Relaxed structures: Pb(111) on PbWO4(101) (scheelite structure)

The metal film is strained to fit the substrate, and the learned potential PET-MAD placed it. DFT then relaxed the substrate's upper half and the film's two nearest planes, with the rest of the film rigid.

The strained film alone (40 Pb atoms), relaxed in r2SCAN+rVV10:
40
Lattice="-5.0111 5.0349 0 -11.2886 -10.0697 0 0 0 31.2769" pbc="T T F"
Pb -12.867 -7.125 17.074
Pb -9.622 -6.063 17.069
Pb -6.365 -5.114 17.07
Pb -15.398 -4.552 17.062
Pb -12.12 -3.597 17.066
Pb -8.882 -2.53 17.069
Pb -5.602 -1.585 17.057
Pb -2.334 -0.557 17.075
Pb -8.129 0.972 17.076
Pb -4.844 1.946 17.076
Pb -9.084 -8.065 19.767
Pb -11.598 -5.533 19.775
Pb -8.334 -4.53 19.772
Pb -5.073 -3.521 19.767
Pb -10.838 -2.014 19.774
Pb -7.582 -1.005 19.766
Pb -4.318 -0.007 19.771
Pb -1.059 1.002 19.761
Pb -6.82 2.524 19.776
Pb -3.559 3.519 19.772
Pb -11.047 -7.383 22.69
Pb -7.787 -6.376 22.69
Pb -13.552 -4.866 22.69
Pb -10.292 -3.859 22.69
Pb -7.032 -2.852 22.69
Pb -3.772 -1.845 22.69
Pb -9.538 -0.334 22.69
Pb -6.278 0.673 22.69
Pb -3.018 1.68 22.69
Pb -5.523 4.197 22.69
Pb -12.968 -6.879 25.55
Pb -9.708 -5.873 25.55
Pb -6.449 -4.866 25.55
Pb -15.474 -4.362 25.55
Pb -12.214 -3.355 25.55
Pb -8.954 -2.348 25.55
Pb -5.694 -1.341 25.55
Pb -2.434 -0.334 25.55
Pb -8.2 1.176 25.55
Pb -4.94 2.183 25.55

The substrate's slab alone (48 O, 12 Pb and 12 W atoms), relaxed in r2SCAN+rVV10:
72
Lattice="-5.0111 5.0349 0 -11.2886 -10.0697 0 0 0 31.2769" pbc="T T F"
O -11.074 -6.171 5.5
O -8.982 -1.136 5.5
O -1.878 -1.137 5.5
Pb -15.682 -5.429 5.634
Pb -8.578 -5.429 5.634
Pb -6.486 -0.395 5.634
O -13.804 -6.939 6.036
O -11.712 -1.904 6.036
O -4.608 -1.904 6.036
O -13.634 -4.142 6.412
O -6.531 -4.143 6.412
O -4.438 0.892 6.412
W -12.147 -6.912 6.676
W -10.054 -1.877 6.676
W -2.95 -1.877 6.676
O -11.57 -8.626 6.915
O -9.478 -3.591 6.915
O -7.385 1.444 6.915
O -9.138 -6.584 7.589
O -7.046 -1.549 7.589
O -4.953 3.486 7.589
W -13.569 -3.242 7.921
W -6.465 -3.242 7.921
W -4.372 1.793 7.921
O -12.035 -6.034 8.24
O -9.942 -0.999 8.24
O -2.839 -0.999 8.24
O -11.941 -3.136 8.644
O -4.838 -3.136 8.644
O -2.745 1.899 8.644
O -14.589 -4.162 9.067
O -7.486 -4.162 9.067
O -5.393 0.873 9.067
Pb -10.022 -4.692 9.182
Pb -7.93 0.343 9.182
Pb -0.826 0.343 9.182
Pb -13.491 -6.158 10.389
Pb -11.398 -1.123 10.389
Pb -4.295 -1.123 10.389
O -8.966 -6.832 10.479
O -6.874 -1.797 10.479
O -4.782 3.238 10.479
O -11.64 -7.769 10.931
O -9.548 -2.735 10.931
O -7.455 2.3 10.931
O -11.518 -4.871 11.332
O -9.426 0.164 11.332
O -2.322 0.164 11.332
W -9.999 -7.687 11.645
W -7.907 -2.653 11.645
W -5.814 2.382 11.645
O -14.437 -4.346 11.99
O -7.333 -4.346 11.99
O -5.24 0.689 11.99
O -11.968 -2.27 12.655
O -4.865 -2.27 12.655
O -2.772 2.765 12.655
W -11.388 -3.977 12.89
W -9.295 1.058 12.89
W -2.192 1.058 12.89
O -9.894 -6.746 13.132
O -7.802 -1.711 13.132
O -5.709 3.324 13.132
O -11.815 -8.983 13.52
O -9.722 -3.949 13.52
O -7.63 1.086 13.52
Pb -15.002 -5.494 13.933
Pb -7.898 -5.494 13.933
Pb -5.806 -0.459 13.933
O -12.449 -4.717 14.068
O -5.346 -4.717 14.068
O -3.253 0.318 14.068

The strained film alone (40 Pb atoms), relaxed in r2SCAN+rVV10:
40
Lattice="-5.0111 5.0349 0 -11.2886 -10.0697 0 0 0 31.2769" pbc="T T F"
Pb -12.847 -7.206 16.203
Pb -9.587 -6.199 16.203
Pb -6.327 -5.192 16.203
Pb -15.353 -4.689 16.203
Pb -12.093 -3.682 16.203
Pb -8.833 -2.675 16.203
Pb -5.573 -1.668 16.203
Pb -2.313 -0.661 16.203
Pb -8.079 0.85 16.203
Pb -4.818 1.856 16.203
Pb -11.557 -5.663 18.922
Pb -8.297 -4.656 18.922
Pb -5.037 -3.649 18.922
Pb -14.063 -3.145 18.922
Pb -10.803 -2.138 18.922
Pb -7.543 -1.131 18.922
Pb -4.283 -0.124 18.922
Pb -1.023 0.883 18.922
Pb -6.789 2.393 18.922
Pb -3.529 3.4 18.922
Pb -11.006 -7.565 21.869
Pb -7.746 -6.558 21.869
Pb -13.512 -5.048 21.869
Pb -10.252 -4.041 21.869
Pb -6.992 -3.034 21.869
Pb -3.732 -2.027 21.869
Pb -9.497 -0.517 21.869
Pb -6.237 0.49 21.869
Pb -2.978 1.497 21.869
Pb -5.483 4.015 21.869
Pb -12.928 -7.062 24.729
Pb -9.668 -6.055 24.729
Pb -6.408 -5.048 24.729
Pb -15.434 -4.544 24.729
Pb -12.174 -3.537 24.729
Pb -8.914 -2.531 24.729
Pb -5.654 -1.524 24.729
Pb -2.394 -0.517 24.729
Pb -8.159 0.994 24.729
Pb -4.899 2.001 24.729
